Relaxed structures from a DFT study of an adlayer of MeCp on Pt(111)

They can include metastable forms and reference structures, such as a clean host or a free molecule. Learned potentials proposed many of the starting structures, and made any amorphous part.

A slab (C24H28Pt100), relaxed in rev-vdW-DF2 with the first 50 atoms held:
152
Lattice="13.9799 0 0 -6.99 12.107 0 0 0 27.5" pbc="T T F"
Pt 0 0 6
Pt 2.796 0 6
Pt 5.592 0 6
Pt 8.388 0 6
Pt 11.184 0 6
Pt -1.398 2.421 6
Pt 1.398 2.421 6
Pt 4.194 2.421 6
Pt 6.99 2.421 6
Pt 9.786 2.421 6
Pt -2.796 4.843 6
Pt 0 4.843 6
Pt 2.796 4.843 6
Pt 5.592 4.843 6
Pt 8.388 4.843 6
Pt -4.194 7.264 6
Pt -1.398 7.264 6
Pt 1.398 7.264 6
Pt 4.194 7.264 6
Pt 6.99 7.264 6
Pt -5.592 9.686 6
Pt -2.796 9.686 6
Pt 0 9.686 6
Pt 2.796 9.686 6
Pt 5.592 9.686 6
Pt 0 1.614 8.283
Pt 2.796 1.614 8.283
Pt 5.592 1.614 8.283
Pt 8.388 1.614 8.283
Pt 11.184 1.614 8.283
Pt -1.398 4.036 8.283
Pt 1.398 4.036 8.283
Pt 4.194 4.036 8.283
Pt 6.99 4.036 8.283
Pt 9.786 4.036 8.283
Pt -2.796 6.457 8.283
Pt 0 6.457 8.283
Pt 2.796 6.457 8.283
Pt 5.592 6.457 8.283
Pt 8.388 6.457 8.283
Pt -4.194 8.878 8.283
Pt -1.398 8.878 8.283
Pt 1.398 8.878 8.283
Pt 4.194 8.878 8.283
Pt 6.99 8.878 8.283
Pt -5.592 11.3 8.283
Pt -2.796 11.3 8.283
Pt 0 11.3 8.283
Pt 2.796 11.3 8.283
Pt 5.592 11.3 8.283
Pt 1.399 0.838 10.53
Pt 9.708 0.77 10.54
Pt 5.598 3.242 10.537
Pt 8.361 3.221 10.505
Pt 11.188 3.172 10.538
Pt 9.806 5.658 10.502
Pt 0.017 8.04 10.519
Pt -2.784 8.057 10.532
Pt 4.15 10.468 10.529
Pt 4.21 0.822 10.573
Pt 6.945 0.763 10.572
Pt 12.559 0.801 10.601
Pt 0.014 3.192 10.571
Pt 2.864 3.261 10.639
Pt -1.348 5.588 10.559
Pt 1.407 5.601 10.59
Pt 4.194 5.679 10.58
Pt 7.007 5.71 10.554
Pt 2.811 8.049 10.572
Pt 5.616 8.075 10.609
Pt 8.395 8.119 10.567
Pt -4.207 10.48 10.588
Pt -1.458 10.477 10.601
Pt 1.384 10.481 10.637
Pt 7.007 10.553 10.597
Pt 2.761 0.055 12.748
Pt 9.681 2.384 12.801
Pt 7.009 2.474 12.825
Pt 8.426 4.817 12.787
Pt 11.152 4.777 12.773
Pt 5.677 4.853 12.789
Pt 9.855 7.13 12.842
Pt -1.414 7.15 12.803
Pt 1.298 7.215 12.833
Pt -0.077 9.564 12.802
Pt 5.534 9.844 12.772
Pt 4 12.048 12.791
Pt 1.541 2.454 12.856
Pt 8.218 0.013 13.036
Pt -0.026 0.197 13.038
Pt 12.352 2.367 12.98
Pt 4.323 2.452 13.029
Pt 0.005 4.689 13
Pt 2.824 4.961 13.044
Pt 4.445 7.296 12.964
Pt 7.194 7.283 13.006
Pt -2.916 9.492 13.023
Pt 2.708 9.575 13.001
Pt 8.261 9.876 12.981
Pt -1.551 11.885 12.976
C 6.769 2.031 14.847
C 0.938 2.448 14.835
C 1.84 7.29 14.844
C 7.354 0.623 14.91
C 0.067 1.213 14.938
C 5.251 1.913 14.898
C 0.043 3.672 14.894
C 2.742 6.058 14.906
C 9.572 7.584 14.861
C 8.056 7.755 14.904
C 2.734 8.526 14.879
C -3.779 8.969 14.911
C 4.976 0.469 15.021
C -1.325 3.135 15.029
C 4.115 6.584 15.024
C 4.112 8.011 15.002
C 7.828 9.212 15.023
C -4.908 9.912 15.026
C -0.799 11.827 15.035
C 12.66 1.708 15.109
H 4.016 0.082 15.365
H 11.815 3.745 15.369
H 4.953 5.975 15.37
H 4.937 8.629 15.357
H 6.892 9.646 15.381
H -0.714 10.8 15.394
H -4.792 10.94 15.373
H 4.547 11.988 15.414
H 1.839 2.466 15.464
H 0.401 0.417 15.62
H 8.194 0.477 15.606
H 4.739 2.592 15.599
H 8.479 3.121 15.617
H 6.962 4.049 15.619
H 0.336 4.468 15.591
H 2.441 5.266 15.609
H 9.689 5.565 15.644
H -0.034 6.511 15.649
H 7.517 7.094 15.601
H -2.932 9.09 15.604
H 2.426 9.321 15.576
H 10.61 1.378 15.7
H -2.742 6.449 15.656
H 0.1 8.276 15.662
C 11.599 0.91 15.806
C 7.392 3.048 15.781
C 10.152 6.551 15.805
C 0.667 7.342 15.805
H 7.213 2.751 16.833
H 1.033 7.31 16.85
H 11.851 0.857 16.882
H 9.969 6.857 16.854

A slab (C24H28Pt100), relaxed in rev-vdW-DF2 with the first 50 atoms held:
152
Lattice="13.9799 0 0 -6.99 12.107 0 0 0 27.5" pbc="T T F"
Pt 0 0 6
Pt 2.796 0 6
Pt 5.592 0 6
Pt 8.388 0 6
Pt 11.184 0 6
Pt -1.398 2.421 6
Pt 1.398 2.421 6
Pt 4.194 2.421 6
Pt 6.99 2.421 6
Pt 9.786 2.421 6
Pt -2.796 4.843 6
Pt 0 4.843 6
Pt 2.796 4.843 6
Pt 5.592 4.843 6
Pt 8.388 4.843 6
Pt -4.194 7.264 6
Pt -1.398 7.264 6
Pt 1.398 7.264 6
Pt 4.194 7.264 6
Pt 6.99 7.264 6
Pt -5.592 9.686 6
Pt -2.796 9.686 6
Pt 0 9.686 6
Pt 2.796 9.686 6
Pt 5.592 9.686 6
Pt 0 1.614 8.283
Pt 2.796 1.614 8.283
Pt 5.592 1.614 8.283
Pt 8.388 1.614 8.283
Pt 11.184 1.614 8.283
Pt -1.398 4.036 8.283
Pt 1.398 4.036 8.283
Pt 4.194 4.036 8.283
Pt 6.99 4.036 8.283
Pt 9.786 4.036 8.283
Pt -2.796 6.457 8.283
Pt 0 6.457 8.283
Pt 2.796 6.457 8.283
Pt 5.592 6.457 8.283
Pt 8.388 6.457 8.283
Pt -4.194 8.878 8.283
Pt -1.398 8.878 8.283
Pt 1.398 8.878 8.283
Pt 4.194 8.878 8.283
Pt 6.99 8.878 8.283
Pt -5.592 11.3 8.283
Pt -2.796 11.3 8.283
Pt 0 11.3 8.283
Pt 2.796 11.3 8.283
Pt 5.592 11.3 8.283
Pt 12.586 0.788 10.541
Pt 5.599 3.228 10.538
Pt 8.378 3.237 10.508
Pt 11.204 3.209 10.515
Pt 7.006 5.693 10.538
Pt 9.813 5.676 10.55
Pt -2.789 8.009 10.546
Pt 0.037 8.026 10.541
Pt -4.212 10.456 10.542
Pt -1.387 10.485 10.524
Pt 4.185 10.482 10.531
Pt 1.405 0.812 10.58
Pt 4.238 0.788 10.582
Pt 6.984 0.793 10.572
Pt 9.755 0.794 10.557
Pt 0.061 3.194 10.569
Pt 2.848 3.166 10.592
Pt -1.34 5.584 10.565
Pt 1.403 5.635 10.634
Pt 4.204 5.69 10.554
Pt 2.796 8.065 10.579
Pt 5.583 8.068 10.609
Pt 8.39 8.088 10.575
Pt 1.415 10.514 10.583
Pt 7.029 10.522 10.632
Pt -2.754 9.59 12.749
Pt -4.163 12.029 12.748
Pt 11.131 0.018 12.823
Pt 9.787 2.448 12.794
Pt 12.487 2.392 12.824
Pt 7.089 2.502 12.845
Pt 2.921 4.762 12.765
Pt 5.672 4.845 12.789
Pt 8.441 4.85 12.78
Pt 11.196 4.809 12.828
Pt -1.355 7.159 12.811
Pt 0.002 9.588 12.751
Pt 5.558 9.773 12.784
Pt 6.996 7.27 12.911
Pt 2.766 9.749 12.884
Pt -0.057 0.104 13.024
Pt 8.341 0.087 13.018
Pt 1.657 2.362 12.989
Pt -0.015 4.651 13.014
Pt 1.397 7.132 13.004
Pt -4.132 7.221 13.019
Pt 4.221 7.251 13.04
Pt -5.615 9.735 13.028
Pt -1.428 11.937 12.953
Pt 4.428 2.384 13.056
C -0.984 2.39 14.844
C 7.493 0.644 14.909
C -0.106 1.146 14.9
C 5.353 1.873 14.928
C 6.868 2.036 14.867
C -0.074 3.613 14.897
C 7.564 7.58 14.906
C 2.745 9.095 14.875
C 5.12 0.417 15.023
C 1.276 1.646 15.03
C 1.297 3.075 15.028
C 8.935 7.004 15.002
C 1.572 8.177 14.962
C 3.933 8.202 14.995
C 7.757 9.059 15.001
C -4.818 9.344 15.043
C -0.631 11.815 15.019
C 2.029 6.822 15.051
C 3.518 6.828 15.108
C -4.07 8.058 15.086
H 0.592 8.511 15.304
H -0.519 10.781 15.349
H 2.097 1.025 15.391
H 2.134 3.667 15.396
H 9.109 5.997 15.386
H 4.88 8.576 15.387
H 6.984 9.724 15.389
H -2.813 12.094 15.362
H 3.956 4.761 15.548
H 1.451 6.011 15.496
H 6.797 7.131 15.548
H -2.053 8.708 15.498
H 2.731 9.999 15.499
H -4.384 10.258 15.453
H 13.543 0.356 15.592
H 8.341 0.514 15.598
H 11.165 1.528 15.622
H 4.827 2.523 15.644
H 8.555 3.156 15.637
H 11.194 3.308 15.624
H 7.017 4.052 15.647
H -0.386 4.407 15.594
H -2.317 6.961 15.704
C 11.806 2.407 15.783
C 7.471 3.062 15.804
H 5.329 5.844 15.774
C -2.774 7.951 15.84
C 4.241 5.766 15.889
H 12.159 2.401 16.833
H 7.302 2.758 16.855
H -2.968 8.111 16.917
H 3.99 5.863 16.961

A slab (C24H28Pt100), relaxed in rev-vdW-DF2 with the first 50 atoms held:
152
Lattice="13.9799 0 0 -6.99 12.107 0 0 0 27.5" pbc="T T F"
Pt 0 0 6
Pt 2.796 0 6
Pt 5.592 0 6
Pt 8.388 0 6
Pt 11.184 0 6
Pt -1.398 2.421 6
Pt 1.398 2.421 6
Pt 4.194 2.421 6
Pt 6.99 2.421 6
Pt 9.786 2.421 6
Pt -2.796 4.843 6
Pt 0 4.843 6
Pt 2.796 4.843 6
Pt 5.592 4.843 6
Pt 8.388 4.843 6
Pt -4.194 7.264 6
Pt -1.398 7.264 6
Pt 1.398 7.264 6
Pt 4.194 7.264 6
Pt 6.99 7.264 6
Pt -5.592 9.686 6
Pt -2.796 9.686 6
Pt 0 9.686 6
Pt 2.796 9.686 6
Pt 5.592 9.686 6
Pt 0 1.614 8.283
Pt 2.796 1.614 8.283
Pt 5.592 1.614 8.283
Pt 8.388 1.614 8.283
Pt 11.184 1.614 8.283
Pt -1.398 4.036 8.283
Pt 1.398 4.036 8.283
Pt 4.194 4.036 8.283
Pt 6.99 4.036 8.283
Pt 9.786 4.036 8.283
Pt -2.796 6.457 8.283
Pt 0 6.457 8.283
Pt 2.796 6.457 8.283
Pt 5.592 6.457 8.283
Pt 8.388 6.457 8.283
Pt -4.194 8.878 8.283
Pt -1.398 8.878 8.283
Pt 1.398 8.878 8.283
Pt 4.194 8.878 8.283
Pt 6.99 8.878 8.283
Pt -5.592 11.3 8.283
Pt -2.796 11.3 8.283
Pt 0 11.3 8.283
Pt 2.796 11.3 8.283
Pt 5.592 11.3 8.283
Pt 1.404 0.837 10.533
Pt 9.71 0.77 10.537
Pt 5.597 3.239 10.532
Pt 8.364 3.22 10.5
Pt 11.193 3.177 10.541
Pt 7.008 5.707 10.547
Pt 9.811 5.656 10.496
Pt 0.015 8.04 10.524
Pt -2.78 8.065 10.54
Pt 4.149 10.47 10.527
Pt 4.21 0.819 10.579
Pt 6.943 0.76 10.571
Pt 12.563 0.804 10.601
Pt 0.016 3.193 10.571
Pt 2.865 3.26 10.638
Pt -1.348 5.592 10.564
Pt 1.405 5.603 10.591
Pt 4.192 5.679 10.575
Pt 2.807 8.051 10.572
Pt 5.614 8.078 10.598
Pt 8.399 8.121 10.557
Pt -4.202 10.48 10.599
Pt -1.46 10.478 10.611
Pt 1.381 10.481 10.641
Pt 7.012 10.555 10.596
Pt 2.767 0.049 12.76
Pt 9.687 2.39 12.796
Pt 7.012 2.48 12.812
Pt 5.674 4.85 12.78
Pt 8.427 4.821 12.778
Pt 11.15 4.785 12.786
Pt 9.848 7.135 12.821
Pt -1.418 7.152 12.816
Pt 1.299 7.214 12.841
Pt -0.081 9.559 12.81
Pt 5.535 9.845 12.764
Pt 4.008 12.052 12.787
Pt 1.547 2.451 12.855
Pt 4.439 7.295 12.948
Pt 8.227 0.021 13.025
Pt -0.026 0.2 13.04
Pt 4.329 2.443 13.03
Pt 12.357 2.375 12.983
Pt 0.012 4.691 12.998
Pt 2.83 4.958 13.039
Pt 7.178 7.285 12.971
Pt 2.709 9.576 13.001
Pt 8.265 9.877 12.984
Pt -1.545 11.872 12.993
Pt -2.923 9.484 13.093
C 6.786 2.061 14.838
C 0.948 2.449 14.835
C 1.865 7.284 14.846
C 9.507 7.571 14.816
C 7.391 0.663 14.902
C 0.069 1.219 14.937
C 5.27 1.922 14.898
C 0.061 3.679 14.893
C 2.768 6.054 14.902
C 8.003 7.735 14.886
C 2.756 8.523 14.876
C 5.016 0.474 15.03
C -1.31 3.151 15.031
C 4.14 6.582 15.012
C 4.134 8.01 14.991
C -3.81 8.931 14.98
C 7.785 9.193 15.012
C -4.947 9.884 15.03
C -0.746 11.852 15.038
C 12.665 1.724 15.109
H 4.961 8.629 15.339
H 4.063 0.08 15.387
H -2.146 3.768 15.368
H 4.981 5.976 15.351
H 9.939 6.755 15.413
H 6.849 9.633 15.36
H -0.632 10.829 15.396
H -4.826 10.904 15.402
H 4.538 12.013 15.425
H 1.85 2.461 15.461
H 0.398 0.421 15.621
H 8.239 0.53 15.589
H 4.753 2.597 15.597
H 8.48 3.193 15.587
H 6.942 4.082 15.605
H 0.361 4.475 15.587
H 2.472 5.263 15.608
H 7.457 7.069 15.57
H 2.45 9.316 15.576
H 10.613 1.413 15.696
H -0.022 6.538 15.657
H 0.178 8.298 15.714
C 11.598 0.937 15.809
C 7.398 3.093 15.763
C 0.709 7.341 15.824
H -1.97 8.304 15.926
C -2.794 9.008 16.102
H -2.378 10.017 16.219
H 7.237 2.792 16.817
H 11.845 0.891 16.886
H 1.088 7.271 16.862
H -3.282 8.735 17.057

A slab (C24H28Pt100), relaxed in rev-vdW-DF2 with the first 50 atoms held:
152
Lattice="13.9799 0 0 -6.99 12.107 0 0 0 27.5" pbc="T T F"
Pt 0 0 6
Pt 2.796 0 6
Pt 5.592 0 6
Pt 8.388 0 6
Pt 11.184 0 6
Pt -1.398 2.421 6
Pt 1.398 2.421 6
Pt 4.194 2.421 6
Pt 6.99 2.421 6
Pt 9.786 2.421 6
Pt -2.796 4.843 6
Pt 0 4.843 6
Pt 2.796 4.843 6
Pt 5.592 4.843 6
Pt 8.388 4.843 6
Pt -4.194 7.264 6
Pt -1.398 7.264 6
Pt 1.398 7.264 6
Pt 4.194 7.264 6
Pt 6.99 7.264 6
Pt -5.592 9.686 6
Pt -2.796 9.686 6
Pt 0 9.686 6
Pt 2.796 9.686 6
Pt 5.592 9.686 6
Pt 0 1.614 8.283
Pt 2.796 1.614 8.283
Pt 5.592 1.614 8.283
Pt 8.388 1.614 8.283
Pt 11.184 1.614 8.283
Pt -1.398 4.036 8.283
Pt 1.398 4.036 8.283
Pt 4.194 4.036 8.283
Pt 6.99 4.036 8.283
Pt 9.786 4.036 8.283
Pt -2.796 6.457 8.283
Pt 0 6.457 8.283
Pt 2.796 6.457 8.283
Pt 5.592 6.457 8.283
Pt 8.388 6.457 8.283
Pt -4.194 8.878 8.283
Pt -1.398 8.878 8.283
Pt 1.398 8.878 8.283
Pt 4.194 8.878 8.283
Pt 6.99 8.878 8.283
Pt -5.592 11.3 8.283
Pt -2.796 11.3 8.283
Pt 0 11.3 8.283
Pt 2.796 11.3 8.283
Pt 5.592 11.3 8.283
Pt 1.409 0.821 10.532
Pt 5.599 3.238 10.54
Pt 8.378 3.223 10.516
Pt 9.812 5.642 10.511
Pt -2.806 8.035 10.541
Pt 0.017 8.055 10.53
Pt -4.23 10.469 10.549
Pt -1.407 10.496 10.535
Pt 6.978 10.487 10.519
Pt 4.223 0.788 10.589
Pt 6.974 0.786 10.573
Pt 9.739 0.788 10.56
Pt 12.575 0.833 10.561
Pt 0.039 3.217 10.574
Pt 2.855 3.184 10.585
Pt 11.226 3.197 10.566
Pt -1.342 5.608 10.579
Pt 1.397 5.628 10.595
Pt 4.192 5.689 10.555
Pt 7.001 5.685 10.553
Pt 5.586 8.042 10.624
Pt 2.802 8.078 10.571
Pt 8.389 8.071 10.566
Pt 1.424 10.5 10.645
Pt 4.161 10.479 10.562
Pt 11.149 0.038 12.804
Pt 9.777 2.43 12.795
Pt 7.027 2.515 12.838
Pt 2.889 4.798 12.772
Pt 8.419 4.843 12.788
Pt 11.151 4.838 12.792
Pt 5.639 4.878 12.81
Pt -1.409 7.245 12.82
Pt -2.87 9.593 12.807
Pt -0.072 9.623 12.776
Pt 5.594 9.754 12.771
Pt -4.26 12.062 12.794
Pt 6.975 12.092 12.788
Pt 1.487 2.378 12.893
Pt 9.824 7.192 12.935
Pt 1.394 7.258 12.874
Pt 8.279 0.113 13.048
Pt 4.315 2.406 13.019
Pt 12.56 2.409 13.024
Pt 0.018 4.84 13.011
Pt 4.257 7.295 13.019
Pt 7.081 7.277 12.98
Pt 8.342 9.708 12.952
Pt 2.736 9.783 13.046
Pt -1.52 11.954 12.951
C 7.368 0.679 14.916
C 5.233 1.917 14.899
C 6.748 2.073 14.857
C 0.929 2.678 14.887
C 1.917 7.58 14.882
C 7.872 7.695 14.888
C 4.99 0.467 15.011
C -0.445 2.111 14.99
C 0.741 4.154 14.978
C 3.302 7.029 14.981
C 9.277 7.169 15.016
C 4.238 8.116 15.044
C 2.085 9.057 14.999
C 8.048 9.187 15.017
C -0.766 11.855 15.02
C -1.413 3.169 15.098
C -0.66 4.454 15.051
C 3.48 9.396 15.096
H 4.035 0.051 15.334
H 1.534 4.807 15.342
H -1.83 7.758 15.338
H -0.622 1.098 15.356
H 3.512 6.024 15.35
H 9.413 6.136 15.359
H 1.291 9.689 15.401
H 7.201 9.792 15.357
H -0.674 10.823 15.362
H 1.711 2.222 15.509
H -1.082 5.367 15.474
H 1.133 7.12 15.498
H 5.233 8.042 15.481
H 5.013 10.863 15.515
H 8.198 0.555 15.629
H 4.697 2.586 15.589
H 8.409 3.218 15.65
H 10.573 3.848 15.557
H 6.859 4.092 15.636
H 7.136 7.22 15.562
C -3.896 8.229 15.638
C -4.618 9.4 15.617
H 10.804 2.09 15.722
C 7.326 3.108 15.799
H 3.353 11.443 15.767
C 11.283 3.069 15.871
C 4.013 10.57 15.869
H -4.26 10.368 15.968
C -2.519 8.029 16.167
H -2.134 8.941 16.648
H 7.144 2.803 16.849
H 11.495 3.202 16.948
H -2.493 7.205 16.902
H 4.084 10.301 16.94

A slab (C30H35Pt100), relaxed in rev-vdW-DF2 with the first 50 atoms held:
165
Lattice="13.9799 0 0 -6.99 12.107 0 0 0 27.5" pbc="T T F"
Pt 0 0 6
Pt 2.796 0 6
Pt 5.592 0 6
Pt 8.388 0 6
Pt 11.184 0 6
Pt -1.398 2.421 6
Pt 1.398 2.421 6
Pt 4.194 2.421 6
Pt 6.99 2.421 6
Pt 9.786 2.421 6
Pt -2.796 4.843 6
Pt 0 4.843 6
Pt 2.796 4.843 6
Pt 5.592 4.843 6
Pt 8.388 4.843 6
Pt -4.194 7.264 6
Pt -1.398 7.264 6
Pt 1.398 7.264 6
Pt 4.194 7.264 6
Pt 6.99 7.264 6
Pt -5.592 9.686 6
Pt -2.796 9.686 6
Pt 0 9.686 6
Pt 2.796 9.686 6
Pt 5.592 9.686 6
Pt 0 1.614 8.283
Pt 2.796 1.614 8.283
Pt 5.592 1.614 8.283
Pt 8.388 1.614 8.283
Pt 11.184 1.614 8.283
Pt -1.398 4.036 8.283
Pt 1.398 4.036 8.283
Pt 4.194 4.036 8.283
Pt 6.99 4.036 8.283
Pt 9.786 4.036 8.283
Pt -2.796 6.457 8.283
Pt 0 6.457 8.283
Pt 2.796 6.457 8.283
Pt 5.592 6.457 8.283
Pt 8.388 6.457 8.283
Pt -4.194 8.878 8.283
Pt -1.398 8.878 8.283
Pt 1.398 8.878 8.283
Pt 4.194 8.878 8.283
Pt 6.99 8.878 8.283
Pt -5.592 11.3 8.283
Pt -2.796 11.3 8.283
Pt 0 11.3 8.283
Pt 2.796 11.3 8.283
Pt 5.592 11.3 8.283
Pt 1.412 0.827 10.545
Pt 6.971 0.777 10.537
Pt 9.796 0.793 10.532
Pt 12.592 0.812 10.538
Pt 8.408 3.201 10.541
Pt 9.782 5.638 10.537
Pt -1.385 5.653 10.505
Pt -4.205 10.492 10.528
Pt 1.419 10.457 10.547
Pt 4.231 0.828 10.59
Pt 0.012 3.22 10.555
Pt 2.829 3.23 10.573
Pt 11.191 3.208 10.58
Pt 5.591 3.269 10.567
Pt 1.456 5.622 10.55
Pt 6.997 5.653 10.55
Pt -2.809 8.094 10.553
Pt 0.02 8.074 10.555
Pt 2.832 8.07 10.564
Pt 5.581 8.076 10.606
Pt 8.351 8.06 10.571
Pt -1.399 10.476 10.554
Pt 4.204 10.501 10.642
Pt 6.956 10.47 10.566
Pt 4.214 5.677 10.675
Pt 2.787 0.017 12.788
Pt 7 2.366 12.782
Pt -2.758 4.862 12.809
Pt 0.009 4.878 12.802
Pt 1.406 7.202 12.801
Pt 9.771 7.249 12.816
Pt -1.405 7.258 12.807
Pt -5.606 9.71 12.84
Pt -6.963 12.093 12.802
Pt 1.4 12.093 12.768
Pt 11.216 0.094 12.882
Pt 1.395 2.419 12.918
Pt 4.287 2.389 12.945
Pt 9.742 2.405 12.936
Pt -1.329 2.485 12.9
Pt 8.477 4.789 12.853
Pt 6.981 7.319 12.942
Pt 0.028 9.639 12.916
Pt -2.867 9.667 12.911
Pt 2.746 9.721 12.938
Pt 2.853 4.775 13.007
Pt 5.711 4.884 12.953
Pt 4.158 7.34 13.038
Pt -1.375 12.018 12.951
Pt 5.601 9.742 13.076
C 11.255 1.039 14.769
C 6.618 5.233 14.829
C 2.843 3.795 14.888
C 8.011 4.694 14.916
C 4.035 8.222 14.948
C -1.384 11.101 14.855
C 10.022 1.834 15.021
C 12.37 2.02 14.951
C 1.662 2.871 15.004
C 4.016 2.861 15.018
C 6.822 6.698 14.982
C 2.851 9.168 14.981
C -0.263 10.114 15
C -2.618 10.251 14.965
C 5.187 9.223 15.141
H 8.126 3.654 15.225
H 1.895 8.694 15.194
H 11.35 0.117 15.345
H 9.099 1.309 15.297
H -0.649 1.617 15.268
H 0.718 3.308 15.328
H -3.562 10.706 15.277
H 0.735 0.011 15.408
H 4.977 3.241 15.367
H 0.468 7.173 15.414
H 5.995 7.236 15.408
H 0.693 10.497 15.362
H 5.895 4.792 15.536
C 8.842 5.744 15.517
H 6.17 8.9 15.47
C -2.201 8.973 15.515
H 8.635 9.007 15.525
H -1.305 11.979 15.515
C 2.136 1.631 15.645
C 3.507 1.643 15.63
H 2.835 4.663 15.568
H -0.885 4.842 15.567
C 8.13 6.916 15.6
C -0.826 8.891 15.586
C 11.815 3.137 15.735
C 10.458 2.986 15.8
H 9.879 5.617 15.826
H -2.876 8.171 15.801
C 3.254 10.275 15.849
H 2.793 6.75 15.924
H 4.133 0.846 16.026
H 4.504 6.314 16.02
C 3.807 7.158 16.036
C 4.612 10.288 15.953
C 1.297 0.534 16.21
C -0.08 7.749 16.186
C 8.508 8.194 16.267
H 2.568 10.995 16.298
H 9.798 3.634 16.366
C -1.379 4.239 16.353
H 5.22 10.99 16.527
H -0.777 7.058 16.68
H -5.063 11.894 16.716
H 0.563 0.914 16.94
H -2.029 4.908 16.938
H -4.548 8.094 16.851
H 0.655 8.095 16.932
H -0.589 3.86 17.023
H 3.874 7.647 17.027
H 7.71 8.51 16.961

A slab (C30H35Pt100), relaxed in rev-vdW-DF2 with the first 50 atoms held:
165
Lattice="13.9799 0 0 -6.99 12.107 0 0 0 27.5" pbc="T T F"
Pt 0 0 6
Pt 2.796 0 6
Pt 5.592 0 6
Pt 8.388 0 6
Pt 11.184 0 6
Pt -1.398 2.421 6
Pt 1.398 2.421 6
Pt 4.194 2.421 6
Pt 6.99 2.421 6
Pt 9.786 2.421 6
Pt -2.796 4.843 6
Pt 0 4.843 6
Pt 2.796 4.843 6
Pt 5.592 4.843 6
Pt 8.388 4.843 6
Pt -4.194 7.264 6
Pt -1.398 7.264 6
Pt 1.398 7.264 6
Pt 4.194 7.264 6
Pt 6.99 7.264 6
Pt -5.592 9.686 6
Pt -2.796 9.686 6
Pt 0 9.686 6
Pt 2.796 9.686 6
Pt 5.592 9.686 6
Pt 0 1.614 8.283
Pt 2.796 1.614 8.283
Pt 5.592 1.614 8.283
Pt 8.388 1.614 8.283
Pt 11.184 1.614 8.283
Pt -1.398 4.036 8.283
Pt 1.398 4.036 8.283
Pt 4.194 4.036 8.283
Pt 6.99 4.036 8.283
Pt 9.786 4.036 8.283
Pt -2.796 6.457 8.283
Pt 0 6.457 8.283
Pt 2.796 6.457 8.283
Pt 5.592 6.457 8.283
Pt 8.388 6.457 8.283
Pt -4.194 8.878 8.283
Pt -1.398 8.878 8.283
Pt 1.398 8.878 8.283
Pt 4.194 8.878 8.283
Pt 6.99 8.878 8.283
Pt -5.592 11.3 8.283
Pt -2.796 11.3 8.283
Pt 0 11.3 8.283
Pt 2.796 11.3 8.283
Pt 5.592 11.3 8.283
Pt 4.279 0.782 10.541
Pt 12.583 0.797 10.507
Pt 11.175 3.198 10.512
Pt -1.34 5.593 10.526
Pt 9.771 5.659 10.537
Pt -2.784 8.046 10.545
Pt 0.01 8.073 10.531
Pt 1.355 10.497 10.543
Pt 4.153 10.489 10.528
Pt 1.443 0.821 10.583
Pt 6.978 0.84 10.589
Pt 9.754 0.846 10.555
Pt 0.047 3.185 10.573
Pt 2.842 3.217 10.62
Pt 8.393 3.237 10.57
Pt 5.643 3.269 10.602
Pt 1.413 5.583 10.572
Pt 4.209 5.643 10.564
Pt 6.994 5.679 10.63
Pt 2.828 8.07 10.589
Pt 5.611 8.053 10.619
Pt 8.393 8.105 10.559
Pt -4.187 10.482 10.562
Pt 7.011 10.539 10.569
Pt -1.411 10.453 10.658
Pt -2.761 4.802 12.745
Pt 1.339 7.157 12.737
Pt 2.985 0.011 12.777
Pt 11.139 0.034 12.791
Pt 8.418 0.067 12.792
Pt 4.361 2.365 12.833
Pt 12.49 2.418 12.775
Pt -1.377 7.086 12.81
Pt 5.524 9.805 12.774
Pt 13.88 0.153 12.95
Pt 8.411 4.809 12.892
Pt -4.082 7.16 12.867
Pt 4.221 7.393 12.935
Pt 2.708 9.769 12.926
Pt -5.703 9.936 12.922
Pt 1.634 2.38 12.973
Pt 7.03 2.438 13.049
Pt 2.855 4.882 12.952
Pt 5.632 4.936 13.002
Pt 7.208 7.351 12.966
Pt -0.133 9.476 12.95
Pt -2.924 9.593 12.973
Pt 9.818 2.456 13.068
Pt 0.005 4.661 13.066
Pt -1.258 12.028 13.099
C -1.006 2.347 14.778
C 8.431 4.119 14.827
C 1.247 11.603 14.759
C -0.18 1.083 14.865
C -0.112 3.566 14.941
C 3.452 6.963 14.904
C -4.354 7.746 14.852
C 8.104 7.825 14.877
C -3.822 9.169 14.857
C 1.934 10.255 14.868
C -0.245 11.448 14.918
C 1.204 1.553 15.009
C 1.246 2.972 15.015
C 3.056 5.544 15.017
C 4.883 7.036 14.953
C 0.8 9.301 14.975
C 7.785 9.262 14.982
C -5.003 10.043 14.969
C -0.444 9.991 15.03
C 7.339 3.104 15.08
C 9.674 3.306 15.069
C 5.39 5.644 15.088
H 10.607 3.856 15.237
H 2.783 7.747 15.233
H 8.709 0.289 15.335
H 2.035 0.935 15.349
H 6.354 3.478 15.312
H 5.438 7.892 15.334
H 0.899 8.265 15.304
H 6.813 9.643 15.306
H -4.94 11.066 15.335
H 12.052 2.355 15.361
H 2.081 3.509 15.429
C 4.253 4.809 15.37
H -1.343 9.538 15.433
H 13.44 0.284 15.53
H 4.274 2.632 15.545
H 8.345 5.018 15.465
H 2.106 5.338 15.51
H 6.345 5.465 15.584
H 7.604 7.143 15.579
H -3.036 9.358 15.601
H -0.762 12.099 15.636
H 3.79 10.999 15.657
H 10.052 5.825 15.826
H -2.566 6.958 15.752
H -1.549 4.893 15.866
C -3.657 6.883 15.886
C 3.042 10.233 15.911
C -0.523 4.54 16.033
H 3.569 9.274 15.985
C 7.921 2.197 16.067
C 9.282 2.311 16.083
H 0.124 5.429 16.072
C 4.275 3.542 16.175
H 10.889 0.913 16.39
H 7.343 1.522 16.702
H 3.397 3.498 16.837
H 5.165 3.508 16.819
H -3.907 7.245 16.903
H 2.621 10.467 16.908
C 10.229 1.579 16.971
H -0.484 4.037 17.02
H 10.884 2.28 17.517
H 9.691 0.963 17.707
